Relaxed structures: CaMn2NAs

In CaMn2NAs, every Ca atom was replaced by Mg, Sr or Cd. Each began in the structure of CaMn2NAs, and the atoms and the lattice relaxed within its symmetry.

CaMn2NAs (Cmcm), spin-polarized, relaxed in PBEsol:
{"group": "Cmcm", "cell": {"a": 3.675, "b": 10.633, "c": 7.029}, "sites": [["As", "4c", 0, 0.2662, 0.25], ["Ca", "4c", 0, 0.4597, 0.75], ["Mn", "8f", 0, 0.1632, 0.5529], ["N", "4a", 0, 0, 0]]}

CaMn2NAs (Cmcm), spin-polarized, relaxed in HSE06 (doubtful: it relaxed to a cell whose proportions differ from the given one's by over 8%):
{"group": "Cmcm", "cell": {"a": 3.789, "b": 12.147, "c": 7.354}, "sites": [["As", "4c", 0, 0.2621, 0.25], ["Ca", "4c", 0, 0.4698, 0.75], ["Mn", "8f", 0, 0.1543, 0.5517], ["N", "4a", 0, 0, 0]]}

MgMn2NAs (Cmcm), relaxed in r2SCAN (doubtful: a missing or small moment may come from starting with too little spin, or none):
{"group": "Cmcm", "cell": {"a": 3.105, "b": 11.33, "c": 6.874}, "sites": [["As", "4c", 0, 0.2543, 0.25], ["Mg", "4c", 0, 0.4789, 0.75], ["Mn", "8f", 0, 0.1521, 0.5408], ["N", "4a", 0, 0, 0]]}

MgMn2NAs (Cmcm), relaxed in HSE06 (doubtful: a missing or small moment may come from starting with too little spin, or none):
{"group": "Cmcm", "cell": {"a": 3.043, "b": 11.256, "c": 6.888}, "sites": [["As", "4c", 0, 0.2528, 0.25], ["Mg", "4c", 0, 0.4791, 0.75], ["Mn", "8f", 0, 0.151, 0.5403], ["N", "4a", 0, 0, 0]]}

SrMn2NAs (started in Cmcm), spin-polarized, relaxed in r2SCAN:
{"group": "Cmc2_1", "cell": {"a": 3.942, "b": 11.758, "c": 7.408}, "sites": [["As", "4a", 0, 0.2667, 0.25], ["Mn", "4a", 0, 0.1568, 0.9447], ["Mn", "4a", 0, 0.1569, 0.5553], ["N", "4a", 0, 0, 0.5], ["Sr", "4a", 0, 0.4596, 0.75]]}

SrMn2NAs (Cmcm), spin-polarized, relaxed in HSE06 (doubtful: it relaxed to a cell whose proportions differ from the given one's by over 8%):
{"group": "Cmcm", "cell": {"a": 3.958, "b": 12.122, "c": 7.52}, "sites": [["As", "4c", 0, 0.2656, 0.25], ["Mn", "8f", 0, 0.1545, 0.5542], ["N", "4a", 0, 0, 0], ["Sr", "4c", 0, 0.4623, 0.75]]}

CdMn2NAs (started in Cmcm), spin-polarized, unstable to distortion according to a learned potential, relaxed in r2SCAN (doubtful: it relaxed to a cell whose proportions differ from the given one's by over 8%):
{"group": "Cmc2_1", "cell": {"a": 3.633, "b": 12.342, "c": 7.066}, "sites": [["As", "4a", 0, 0.2626, 0.25], ["Cd", "4a", 0, 0.4843, 0.75], ["Mn", "4a", 0, 0.1523, 0.5459], ["Mn", "4a", 0, 0.1524, 0.9541], ["N", "4a", 0, 0, 0]]}

SrMn2NAs (Cmcm), held on the lattice of CaMn2NAs, spin-polarized, relaxed in PBEsol:
{"group": "Cmcm", "cell": {"a": 3.675, "b": 10.633, "c": 7.029}, "sites": [["As", "4c", 0, 0.2678, 0.75], ["Mn", "8f", 0, 0.1642, 0.0534], ["N", "4a", 0, 0, 0], ["Sr", "4c", 0, 0.4567, 0.25]]}

SrMn2NAs (Cmcm), held on the lattice of CaMn2NAs, spin-polarized, relaxed in r2SCAN:
{"group": "Cmcm", "cell": {"a": 3.763, "b": 11.662, "c": 7.258}, "sites": [["As", "4c", 0, 0.2653, 0.75], ["Mn", "8f", 0, 0.1577, 0.054], ["N", "4a", 0, 0, 0], ["Sr", "4c", 0, 0.4598, 0.25]]}

SrMn2NAs (Cmcm), held on the lattice of CaMn2NAs, spin-polarized, relaxed in HSE06 (doubtful: it relaxed to a cell whose proportions differ from the given one's by over 8%):
{"group": "Cmcm", "cell": {"a": 3.792, "b": 12.168, "c": 7.346}, "sites": [["As", "4c", 0, 0.2633, 0.75], ["Mn", "8f", 0, 0.1541, 0.0539], ["N", "4a", 0, 0, 0], ["Sr", "4c", 0, 0.4622, 0.25]]}
